Relaxed structures: amorphous SiO2/HfO2 with an oxide layer of 50% Bi and 50% Ti

Each slab has the added oxide between SiO2 below and HfO2 above. Learned potentials melted, quenched and relaxed it. DFT then relaxed only its middle, for up to 12 steps.

A slab (Bi4Hf24O110Si24Ti4), relaxed in r2SCAN:
166
Lattice="10.5 0 0 0 10.5 0 0 0 29" pbc="T T F"
O 2.104 0.169 5.221
O 1.002 2.716 5.159
O 2.278 7.878 5.181
O 9.487 4.816 5.276
O 1.642 5.239 5.287
O 3.65 2.209 5.424
O 10.461 9.365 5.483
Si 0.465 4.179 5.701
Si 2.14 1.703 5.774
Si 1.547 9.244 5.763
O 7.857 9.764 5.83
O 6.905 5.936 5.924
O 4.192 6.049 5.866
Si 2.596 6.413 5.886
O 9.032 7.354 5.867
O 5.622 3.816 6.023
Si 8.516 5.862 6.137
O 6.033 1.217 6.196
Si 9.152 8.893 6.295
Si 4.952 2.414 6.372
Si 5.515 5.344 6.539
Si 6.982 0.121 6.898
O 0.287 3.91 7.291
O 2.01 1.713 7.41
O 2.138 6.531 7.441
O 1.738 9.137 7.366
O 8.753 5.523 7.701
O 6.092 9.52 7.728
O 8.085 0.843 7.881
O 4.447 2.524 7.922
O 9.304 9.105 7.93
O 5.449 5.414 8.175
O 3.814 0.083 8.29
Si 2.284 7.912 8.263
Si 9.769 4.477 8.391
Si 3.244 1.565 8.452
O 3.886 8.082 8.511
Si 4.805 9.402 8.699
Si 8.908 10.383 8.946
O 8.873 3.365 9.189
O 0.289 5.104 9.455
Bi 7.653 7.681 9.601
O 1.647 7.89 9.723
O 10.119 0.513 9.847
Si 5.393 5.068 9.794
O 9.621 7.35 9.845
O 2.714 2.067 9.858
O 7.936 9.705 10.013
O 5.263 9.487 10.222
O 4.119 4.198 10.263
O 6.831 4.466 10.277
O 5.285 6.456 10.635
Si 8.172 3.608 10.656
Si 0.391 7.699 10.731
Si 2.975 3.264 10.935
Si 0.33 4.955 11.064
O 1.602 4.008 11.347
Si 10.423 0.135 11.446
O 7.674 2.339 11.501
O 9.357 4.371 11.513
O 0.217 9.051 11.583
O 0.619 6.413 11.711
O 7.489 7.359 11.658
Si 5.122 9.801 11.809
O 1.222 0.937 11.985
Si 5.992 6.93 12.051
O 3.686 10.42 12.134
O 6.395 0.163 12.23
O 3.422 2.483 12.261
O 9.134 0.426 12.404
O 5.147 8.314 12.503
Si 7.655 1.121 12.608
Si 2.703 1.077 12.712
O 5.823 6.068 13.36
O 7.428 1.456 14.151
O 2.539 1.095 14.291
O 3.152 6.017 14.342
Bi 9.043 8.239 14.378
O 0.545 8.405 14.47
Hf 4.649 7.412 14.565
O 3.431 8.891 14.844
O 6.454 8.245 15.25
O 8.466 3.502 15.405
Bi 1.115 2.072 15.459
O 8.744 9.82 15.824
Ti 7.515 2.076 15.944
O 2.432 3.643 15.911
Hf 1.817 8.675 15.919
Bi 7.312 5.211 15.987
Ti 2.756 5.465 15.98
O 8.944 6.906 16.119
O 1.004 0.014 16.312
O 4.391 6.643 16.394
O 1.471 6.666 16.506
O 6.135 3.049 16.641
Ti 7.073 9.324 16.578
O 6.07 0.27 16.787
O 8.788 1.672 17.354
O 8.539 4.865 17.711
O 3.135 8.828 17.729
O 0.39 8.533 17.817
Hf 10.027 10.473 17.756
O 0.765 1.838 17.935
O 3.45 5.05 17.933
O 5.954 5.326 17.929
Hf 10.001 6.623 17.9
O 5.833 8.348 17.897
O 3.818 1.578 18.04
O 0.533 4.876 18.061
Hf 4.705 3.427 18.215
Ti 4.63 6.73 18.284
O 8.257 9.474 18.272
Hf 4.568 10.217 18.287
Hf 9.755 3.274 18.441
O 8.422 6.875 19.256
Hf 1.859 8.617 19.402
Hf 2.115 1.637 19.498
Hf 7.295 5.033 19.515
Hf 1.992 5.066 19.497
O 3.186 6.911 19.493
Hf 7.1 8.467 19.543
O 3.151 3.363 19.687
O 3.05 10.309 19.747
O 0.469 10.36 19.682
O 5.795 3.565 19.816
O 0.657 6.83 19.815
O 8.518 3.517 19.867
O 5.835 6.811 19.926
O 5.786 10.088 19.851
O 0.671 3.305 19.985
O 1.751 1.598 21.577
O 6.998 1.594 21.565
O 1.754 5.096 21.583
O 7.001 5.101 21.567
O 1.751 8.591 21.576
O 7 8.592 21.571
O 4.472 1.586 21.765
O 9.727 1.596 21.766
O 4.477 5.089 21.774
O 9.728 5.093 21.771
O 4.475 8.587 21.771
O 9.726 8.594 21.765
Hf 5.588 3.338 22.049
Hf 0.345 3.344 22.065
Hf 0.346 6.844 22.062
Hf 5.594 6.839 22.059
Hf 0.343 10.344 22.056
Hf 5.589 10.339 22.054
Hf 3.007 1.586 23.162
Hf 8.254 1.593 23.15
Hf 3.01 5.086 23.167
Hf 8.255 5.093 23.154
Hf 3.007 8.585 23.162
Hf 8.258 8.593 23.153
O 1.715 3.338 23.54
O 6.963 3.345 23.516
O 1.715 6.845 23.539
O 6.965 6.844 23.533
O 1.716 10.343 23.528
O 6.963 10.349 23.523
O 4.159 3.333 23.584
O 9.403 3.342 23.586
O 4.159 6.835 23.589
O 9.405 6.845 23.58
O 4.158 10.335 23.587
O 9.404 10.343 23.579

A slab (Bi4Hf24O110Si24Ti4), relaxed in r2SCAN:
166
Lattice="10.5 0 0 0 10.5 0 0 0 29" pbc="T T F"
O 3.56 4.599 5.039
O 1.228 3.155 5.242
O 6.222 5.467 5.293
O 5.62 2.829 5.366
O 1.014 5.761 5.392
O 0.452 0.403 5.637
Si 5.069 4.354 5.686
Si 2.032 4.522 5.691
O 8.871 6.285 5.707
O 6.392 0.08 5.75
O 6.923 8.059 5.815
O 0.21 8.219 5.897
Si 7.275 6.494 6.048
Si 0.953 1.858 6.203
Si 10.4 6.647 6.194
Si 6.131 1.59 6.318
Si 7.186 9.444 6.629
Si 10.399 9.663 6.57
O 8.786 9.761 6.74
O 2.431 1.623 6.813
O 7.603 1.926 6.877
O 10.278 2.245 7.257
O 4.848 4.446 7.293
O 2.263 4.556 7.303
O 5.017 1.381 7.471
O 8.531 4.134 7.633
O 7.056 6.276 7.64
Si 8.781 2.547 7.764
O 0.083 6.417 7.804
Si 3.51 1.493 8.005
O 0.661 9.747 8.015
O 6.623 9.384 8.165
Si 3.548 4.322 8.262
Si 7.683 5.137 8.571
O 3.064 0.186 8.814
O 3.448 2.837 8.909
O 8.985 8.17 8.881
Si 9.871 6.858 9.184
O 8.766 2.16 9.312
Si 1.545 10.236 9.259
O 3.377 5.383 9.446
Si 7.712 9.048 9.401
O 6.541 4.542 9.589
O 8.812 5.714 9.604
O 0.565 0.863 9.887
O 8.464 10.298 10.12
Si 9.472 1.075 10.292
O 0.42 6.951 10.407
O 6.866 8.152 10.445
O 1.856 9.121 10.36
Si 3.198 5.44 11.07
Si 6.213 4.625 11.2
Si 1.472 7.855 11.299
O 2.855 6.989 11.431
O 4.669 4.958 11.574
O 9.648 1.709 11.734
O 1.992 4.563 11.72
O 5.171 1.057 11.816
O 7.138 5.814 11.819
O 6.649 3.256 11.917
Si 7.271 7.452 11.866
O 8.756 7.789 12.302
Bi 1.742 2.536 12.624
Bi 9.898 5.111 12.556
Bi 4.164 9.903 12.598
O 0.917 8.305 12.706
Si 6.176 1.925 12.761
O 6.144 7.98 12.898
O 7.499 1.064 13.098
Ti 9.187 1.472 13.585
O 10.438 3.234 13.58
O 2.973 0.767 13.666
O 9.969 10.46 13.928
Hf 9.808 8.363 14.041
O 5.5 2.354 14.161
O 10.057 6.245 14.16
O 5.42 9.94 14.307
Si 6.332 8.583 14.423
O 2.587 3.246 14.466
O 7.879 8.679 14.822
Hf 3.978 1.659 15.19
O 8.709 2.229 15.333
O 5.54 7.526 15.369
O 2.861 7.922 15.796
O 0.27 8.324 15.848
O 0.996 2.034 16.242
Ti 1.903 3.57 16.196
Si 4.295 7.369 16.371
O 3.826 0.213 16.466
Ti 9.762 2.598 16.644
O 0.228 4.384 16.599
O 3.904 5.822 16.603
O 3.672 3.06 16.721
Si 1.521 7.895 16.708
O 4.673 8.258 17.722
O 1.367 6.664 17.823
O 1.892 9.003 17.936
O 9.494 1.155 17.98
Bi 7.439 10.106 17.978
O 5.951 3.454 18.144
O 8.931 3.592 18.104
Hf 4.214 4.567 18.118
O 2.085 4.124 18.266
O 9.322 8.994 18.276
O 5.531 0.631 18.438
O 5.776 5.964 18.373
O 9.108 6.069 18.355
Hf 3.718 10.249 18.362
O 2.034 1.002 18.475
Ti 0.246 4.95 18.488
Hf 0.373 10.219 18.713
Hf 7.406 4.842 18.784
O 7.11 8.565 19.42
Hf 5.656 2.151 19.741
Hf 2.065 7.503 19.728
Hf 5.372 7.483 19.652
Hf 9.098 7.557 19.716
Hf 9.087 2.282 19.778
Hf 2.188 2.487 19.792
O 3.993 3.41 19.845
O 0.298 3.513 19.789
O 3.719 8.74 19.934
O 7.543 0.86 19.99
O 3.7 6.141 19.991
O 0.41 6.131 20.15
O 0.438 8.717 20.113
O 3.828 0.977 20.224
O 7.407 3.439 20.215
O 0.22 0.965 20.28
O 7.417 6.221 20.283
O 2.108 7.308 21.848
O 5.602 7.311 21.848
O 2.092 2.058 21.855
O 5.595 2.062 21.852
O 9.086 2.065 21.856
O 9.094 7.312 21.854
O 2.101 4.78 22.047
O 5.601 4.783 22.05
O 2.097 10.033 22.044
O 5.601 10.036 22.043
O 9.099 10.035 22.046
O 9.1 4.786 22.057
Hf 0.348 0.648 22.337
Hf 3.849 0.65 22.332
Hf 7.349 0.654 22.335
Hf 0.353 5.896 22.337
Hf 3.852 5.899 22.334
Hf 7.349 5.902 22.34
Hf 2.098 3.312 23.44
Hf 5.597 3.312 23.44
Hf 9.096 3.313 23.444
Hf 2.103 8.561 23.433
Hf 5.602 8.564 23.432
Hf 9.1 8.565 23.437
O 0.342 2.016 23.81
O 3.848 2.019 23.807
O 7.342 2.02 23.812
O 0.357 7.267 23.804
O 3.856 7.269 23.805
O 7.346 7.271 23.812
O 0.352 4.458 23.87
O 3.846 4.462 23.865
O 7.347 4.463 23.869
O 0.35 9.708 23.863
O 3.85 9.711 23.857
O 7.352 9.714 23.86

A slab (Bi4Hf24O110Si24Ti4), relaxed in r2SCAN:
166
Lattice="10.5 0 0 0 10.5 0 0 0 29" pbc="T T F"
O 8.038 7.598 5.145
O 1.297 8.131 5.231
O 9.515 9.741 5.168
O 1.614 5.299 5.348
O 1.598 0.231 5.395
O 8.597 4.931 5.531
O 2.584 2.646 5.645
O 6.602 9.758 5.624
Si 0.568 9.525 5.728
Si 8.099 9.102 5.775
O 4.185 0.449 6.106
O 0.085 3.268 6.143
Si 8.619 6.443 6.109
Si 1.216 6.733 6.071
Si 2.69 1.112 6.228
Si 1.607 3.85 6.153
O 10.165 6.702 6.511
Si 9.147 3.828 6.606
O 7.977 2.748 6.772
Si 5.559 10.349 6.764
O 2.138 6.81 7.407
O 8.351 9.051 7.387
O 0.426 9.484 7.355
O 6.371 1.012 7.511
O 7.773 6.522 7.482
O 2.039 4.202 7.671
O 2.243 1.185 7.797
O 9.152 0.88 7.972
Si 7.746 1.691 7.968
O 5.19 9.317 7.996
O 9.245 4.48 8.115
Si 9.56 9.828 8.142
Si 2.451 5.575 8.419
O 6.657 4.666 8.742
Si 8.066 5.465 8.662
O 4.051 5.562 8.665
Si 1.956 1.386 9.347
O 7.586 2.172 9.509
O 0.903 2.595 9.596
Si 5.301 5.063 9.628
Si 5.276 9.52 9.589
O 9.544 9.234 9.655
O 1.53 5.357 9.767
O 1.433 10.454 9.861
O 6.353 8.427 10.04
O 5.762 0.457 10.133
O 8.608 6.047 10.063
O 3.816 9.254 10.174
O 3.262 1.696 10.252
O 4.752 3.74 10.395
Si 1.03 3.946 10.475
Si 7.045 1.236 10.717
Si 2.344 9.444 10.749
O 5.605 6.114 10.807
O 1.673 7.996 10.841
Si 3.67 2.911 11.237
O 10.111 4.177 11.196
Si 9.047 9.37 11.189
O 8.166 0.219 11.252
Si 9.214 5.529 11.497
O 2.259 3.702 11.555
Ti 6.457 7.589 11.621
O 8.211 8.114 11.796
O 6.689 2.106 12.007
O 10.228 6.505 12.269
O 10.223 9.676 12.269
O 2.366 10.104 12.256
O 7.922 5.258 12.425
Bi 1.753 6.694 12.454
O 5.744 9.07 12.512
O 4.256 2.489 12.688
Si 1.074 9.695 13.165
Si 5.743 2.198 13.323
O 5.605 6.66 13.555
O 1.379 8.26 13.835
Si 5.834 9.588 14.024
O 5.718 0.728 14.081
Hf 6.953 5.27 14.149
O 6.483 3.348 14.18
O 0.851 0.395 14.254
Bi 9.258 0.723 14.726
O 7.201 9.169 14.832
O 3.113 5.859 14.914
O 4.624 8.907 14.905
O 8.418 6.25 15.068
Ti 4.521 6.986 15.119
O 4.276 2.757 15.426
Bi 2.99 0.796 15.478
O 5.723 5.824 15.87
Hf 3.052 4.106 15.966
Hf 8.342 7.933 15.953
O 9.678 9.534 15.993
O 1.77 2.506 16.117
O 9.53 2.079 16.185
O 2.306 9.869 17.018
O 4.275 7.465 17.31
O 4.14 1.018 17.47
O 7.024 7.624 17.492
Hf 0.268 2.714 17.592
O 4.237 4.275 17.607
O 1.635 4.563 17.574
O 9.566 7.553 17.619
O 1.447 7.46 17.727
Hf 0.453 9.348 17.681
Bi 5.407 9.57 17.693
O 6.891 0.963 17.781
O 6.772 4.207 17.766
O 9.658 4.5 17.776
Hf 5.555 5.958 17.969
O 0.764 0.838 18.117
Hf 5.5 2.533 18.051
Ti 0.206 6.024 18.291
O 9.139 9.771 18.916
Hf 2.638 0.696 19.033
O 9.121 2.308 19.035
Hf 2.909 7.721 19.09
Ti 8.049 0.803 19.232
Hf 8.183 4.235 19.186
Hf 8.171 7.852 19.224
Hf 2.867 4.243 19.251
O 3.958 9.501 19.259
O 4.003 2.498 19.42
O 4.058 6.019 19.42
O 1.475 2.691 19.54
O 6.814 6.087 19.592
O 9.347 6.092 19.598
O 1.467 9.381 19.597
O 6.738 9.425 19.604
O 6.715 2.554 19.703
O 1.486 5.956 19.688
O 2.632 0.767 21.279
O 7.883 0.767 21.283
O 2.63 4.267 21.281
O 7.882 4.267 21.285
O 2.633 7.767 21.277
O 7.884 7.766 21.283
O 0.104 0.767 21.471
O 5.355 0.767 21.475
O 0.102 4.268 21.475
O 5.353 4.265 21.475
O 0.104 7.768 21.474
O 5.357 7.766 21.474
Hf 1.218 2.518 21.762
Hf 6.47 2.517 21.767
Hf 1.218 6.019 21.761
Hf 6.469 6.015 21.765
Hf 1.22 9.517 21.76
Hf 6.471 9.517 21.765
Hf 3.883 0.765 22.865
Hf 9.135 0.766 22.866
Hf 3.881 4.265 22.865
Hf 9.133 4.266 22.869
Hf 3.883 7.766 22.862
Hf 9.133 7.767 22.867
O 2.587 2.519 23.237
O 7.839 2.519 23.242
O 2.586 6.021 23.236
O 7.837 6.018 23.241
O 2.588 9.52 23.235
O 7.838 9.519 23.24
O 5.029 2.516 23.292
O 10.281 2.515 23.289
O 5.027 6.015 23.287
O 10.28 6.017 23.29
O 5.029 9.515 23.288
O 10.281 9.517 23.288

A slab (Bi4Hf24O110Si24Ti4), relaxed in r2SCAN:
166
Lattice="10.5 0 0 0 10.5 0 0 0 29" pbc="T T F"
O 3.55 8.438 5.015
O 6.117 7.909 5.076
O 8.722 7.001 5.247
O 0.806 8.001 5.209
O 2.307 5.9 5.456
Si 2.321 7.546 5.637
O 5.354 0.035 5.674
O 6.654 5.325 5.717
Si 4.986 8.916 5.701
Si 7.18 6.887 5.807
O 6.625 2.439 6.078
Si 10.06 7.42 6.113
O 7.717 10.283 6.542
Si 6.469 0.862 6.599
O 0.992 3.598 6.65
Si 6.401 3.985 6.659
Si 1.484 5.181 6.704
O 0.138 6.085 6.874
O 4.889 4.062 7.229
O 9.618 8.591 7.165
O 7.299 7.582 7.292
O 2.421 7.739 7.252
O 4.834 8.659 7.307
Si 8.091 9.01 7.53
O 7.447 4.266 7.859
O 2.571 5.163 7.93
Si 1.266 2.675 7.984
O 0.709 1.144 8.097
Si 3.432 8.661 8.102
O 2.777 10.134 8.094
O 6.251 1.048 8.223
O 2.889 2.609 8.176
Si 3.678 4.028 8.296
O 7.554 9.446 9.016
Si 1.659 0.192 9.099
Si 7.522 4.907 9.311
O 0.716 3.345 9.391
O 8.878 5.723 9.492
O 3.642 8.08 9.548
Si 6.773 0.286 9.564
O 6.218 5.852 9.642
O 4.165 4.301 9.838
O 0.668 9.653 9.828
O 2.662 0.64 10.327
O 7.944 1.083 10.324
O 7.595 3.641 10.274
O 5.402 0.273 10.477
Si 5.069 5.36 10.688
O 9.909 7.604 10.701
Si 0.526 3.51 11.006
Si 9.49 6.085 10.954
Si 3.377 7.889 11.114
Si 0.465 8.702 11.13
Si 3.962 0.226 11.236
Si 8.12 2.433 11.179
O 0.221 5.078 11.287
O 4.163 6.513 11.414
O 9.719 2.641 11.5
O 1.82 7.868 11.475
O 1.882 3.087 11.837
O 5.95 4.842 11.935
O 3.967 9.202 11.855
O 8.401 6.031 12.144
O 7.751 9.356 12.191
O 7.055 2.411 12.404
O 10.424 9.491 12.432
O 3.654 1.156 12.532
Si 2.997 2.595 12.925
Bi 7.048 7.471 12.897
O 4.333 3.443 13.245
Ti 6.132 3.714 13.318
Si 8.985 9.444 13.265
O 8.674 8.057 14.126
O 9.104 0.236 14.218
O 2.252 2.538 14.397
O 7.764 3.227 14.626
O 1.601 5.075 14.601
O 6.168 5.36 14.593
O 1.381 8.274 14.641
Bi 1.651 10.385 14.855
Si 2.224 3.829 15.438
Ti 1.627 6.735 15.442
Bi 8.01 5.026 15.64
O 3.586 9.941 15.586
Bi 8.541 1.414 15.856
O 3.754 4.156 15.928
O 3.456 6.771 15.962
Ti 5.011 5.403 16.348
O 6.936 0.349 16.566
O 5.88 7.178 16.647
O 0.852 0.331 16.732
O 1.311 3.564 16.739
O 6.471 4.104 16.742
Hf 4.179 8.513 16.69
O 0.627 6.737 16.899
O 2.837 8.504 18.218
O 5.119 5.388 18.301
O 5.29 9.13 18.289
O 7.869 2.078 18.425
O 2.597 1.998 18.508
O 5.356 2.029 18.465
O 2.499 5.407 18.497
O 7.751 5.617 18.451
O 7.822 8.937 18.528
Hf 6.544 0.316 18.566
Ti 1.484 3.713 18.593
Hf 1.131 0.468 18.704
Hf 6.54 7.325 18.67
O 0.325 9 18.696
Hf 6.472 3.712 18.755
Hf 1.188 7.124 18.787
O 0.145 2.317 18.929
O 0.093 4.913 19.114
Hf 9.026 1.907 20.041
Hf 3.94 1.974 19.978
Hf 3.832 5.467 19.986
Hf 8.991 5.59 20.037
Hf 3.886 8.997 19.98
Hf 9.219 8.988 19.978
O 5.035 7.249 20.05
O 5.015 0.205 20.158
O 10.202 0.274 20.225
O 10.214 7.194 20.21
O 2.475 0.108 20.336
O 5.066 3.781 20.259
O 7.708 0.299 20.378
O 2.478 3.72 20.421
O 7.925 3.754 20.414
O 2.502 7.219 20.468
O 7.707 7.244 20.474
O 3.633 1.987 22.115
O 8.882 1.985 22.113
O 3.634 5.476 22.113
O 8.883 5.482 22.113
O 3.636 8.977 22.109
O 8.889 8.979 22.113
O 1.103 1.98 22.304
O 6.354 1.982 22.307
O 1.104 5.479 22.304
O 6.355 5.479 22.309
O 1.109 8.98 22.311
O 6.359 8.978 22.301
Hf 2.22 0.231 22.594
Hf 7.472 0.232 22.589
Hf 2.224 3.731 22.596
Hf 7.472 3.731 22.595
Hf 2.223 7.229 22.591
Hf 7.475 7.229 22.595
Hf 4.885 1.98 23.7
Hf 10.134 1.98 23.698
Hf 4.886 5.478 23.701
Hf 10.137 5.479 23.698
Hf 4.888 8.977 23.693
Hf 10.136 8.979 23.7
O 0.779 0.231 24.123
O 3.589 0.232 24.064
O 6.03 0.227 24.114
O 8.836 0.234 24.066
O 0.784 3.727 24.121
O 3.59 3.737 24.074
O 6.034 3.726 24.125
O 8.841 3.737 24.071
O 0.785 7.227 24.121
O 3.592 7.23 24.063
O 6.035 7.231 24.122
O 8.843 7.232 24.07

A slab (Bi4Hf24O110Si24Ti4), relaxed in r2SCAN:
166
Lattice="10.5 0 0 0 10.5 0 0 0 29" pbc="T T F"
O 10.174 3.996 5.057
O 0.719 6.55 5.125
O 10.313 9.225 5.217
O 9.475 1.37 5.448
O 7.575 3.194 5.359
O 2.319 4.42 5.435
O 6.128 1.006 5.535
O 4.923 3.544 5.709
Si 0.816 5 5.689
Si 9.132 2.937 5.765
Si 0.765 8.012 5.828
O 2.261 8.677 5.888
Si 6.217 2.586 6.036
O 4.152 6.164 5.977
Si 10.264 0.127 6.102
O 5.412 8.695 6.111
Si 3.755 4.588 6.208
O 3.888 0.28 6.288
O 1.303 0.606 6.318
Si 5.433 10.312 6.429
Si 2.505 10.096 6.691
Si 4.936 7.294 6.854
O 0.504 5.069 7.287
O 6.242 6.45 7.301
O 9.269 3.171 7.369
O 0.287 7.834 7.373
O 9.679 10.195 7.565
O 6.409 2.52 7.661
O 8.171 8.088 7.722
O 3.454 4.271 7.772
O 6.099 10.469 7.912
Si 9.619 8.668 8.122
Si 9.75 4.507 8.154
O 4.032 7.667 8.158
O 8.523 5.543 8.281
Si 7.463 6.754 8.294
O 2.544 9.824 8.283
Si 6.594 1.3 8.722
Si 3.311 8.718 9.174
O 8.102 1.155 9.253
Si 3.044 4.061 9.303
O 1.991 2.831 9.458
O 10.162 4.051 9.644
O 9.773 8.633 9.73
O 2.269 5.38 9.764
O 6.845 6.813 9.768
O 2.189 7.941 10.01
O 5.764 1.616 10.056
O 4.257 9.507 10.219
O 10.444 1.458 10.31
O 4.271 3.74 10.31
Si 0.656 2.945 10.359
Si 8.838 1.416 10.656
Si 1.921 6.561 10.78
Si 4.831 2.432 11.092
O 0.304 6.567 11.058
Si 9.869 7.919 11.185
Si 7.008 6.704 11.367
O 3.659 1.353 11.451
O 8.471 2.8 11.472
Si 3.949 10.247 11.649
O 8.438 7.393 11.696
O 8.481 0.391 11.85
O 0.759 3.395 11.898
O 7.154 5.22 12.026
O 5.693 7.352 11.995
O 2.808 6.392 12.086
O 10.477 8.821 12.344
O 2.643 9.61 12.34
O 5.611 2.818 12.451
Bi 9.38 4.517 12.482
Bi 0.862 0.122 12.666
O 5.178 10.029 12.666
Ti 8.094 1.63 13.291
Ti 5.359 8.373 13.458
Si 2.876 6.343 13.716
Bi 6.054 4.322 13.816
O 8.056 3.494 13.927
O 3.353 4.848 14.131
O 9.678 1.328 14.197
O 1.383 6.714 14.219
O 3.968 7.438 14.22
O 6.943 1.083 14.437
O 6.828 8.254 14.367
O 0.645 9.847 14.854
Bi 2.256 3.197 15.102
O 9.234 7.535 15.229
Ti 0.444 7.909 15.238
Si 10.181 0.513 15.565
O 0.54 4.096 15.789
Hf 7.643 8.434 16.192
O 8.814 10.341 16.153
O 6.009 2.926 16.324
Hf 7.18 1.307 16.474
O 0.513 1.513 16.467
O 6.2 10.001 16.547
O 3.272 3.586 16.807
O 6.261 7.153 16.945
O 0.912 7.647 16.919
Hf 10.467 3.324 17.567
O 8.659 2.158 17.683
O 8.814 8.035 17.895
Hf 4.83 3.186 17.964
O 9.135 5.008 17.995
O 3.849 8.438 18.032
O 3.767 1.34 18.052
Hf 4.947 10.161 18.191
O 4.454 5.297 18.294
Hf 10.444 6.594 18.341
O 6.35 1.192 18.443
O 1.191 4.938 18.355
Ti 5.283 7.011 18.44
O 0.985 2.448 19.007
O 6.178 8.914 19.12
O 6.586 3.54 19.293
O 1.454 10.155 19.449
Hf 2.435 1.383 19.613
Hf 7.952 1.748 19.573
Hf 7.91 4.959 19.624
Hf 2.792 5.211 19.553
O 6.709 6.573 19.574
O 1.416 6.993 19.67
Hf 7.979 8.446 19.659
Hf 2.592 8.598 19.668
O 3.635 3.329 19.944
O 8.694 10.356 19.996
O 9.243 6.761 20.113
O 3.934 6.878 20.148
O 3.991 10.251 20.118
O 9.103 3.314 20.158
O 2.704 1.568 21.749
O 7.955 1.57 21.754
O 2.696 5.054 21.752
O 7.946 5.054 21.754
O 2.703 8.558 21.751
O 7.955 8.558 21.752
O 5.23 1.563 21.946
O 10.479 1.56 21.944
O 10.472 5.056 21.948
O 5.225 8.559 21.947
O 10.479 8.555 21.94
O 5.222 5.062 21.953
Hf 4.109 3.311 22.239
Hf 9.355 3.307 22.239
Hf 4.109 6.809 22.239
Hf 9.36 6.806 22.236
Hf 4.114 10.313 22.235
Hf 9.365 10.307 22.234
Hf 1.446 1.559 23.331
Hf 6.697 1.562 23.336
Hf 1.441 5.055 23.335
Hf 6.692 5.06 23.339
Hf 1.445 8.555 23.331
Hf 6.695 8.559 23.333
O 2.732 3.308 23.71
O 7.982 3.311 23.715
O 2.733 6.807 23.706
O 7.985 6.808 23.705
O 2.737 10.311 23.7
O 7.988 10.312 23.7
O 0.291 3.306 23.765
O 5.541 3.311 23.768
O 0.294 6.808 23.764
O 5.544 6.814 23.769
O 0.298 10.305 23.759
O 5.548 10.311 23.762
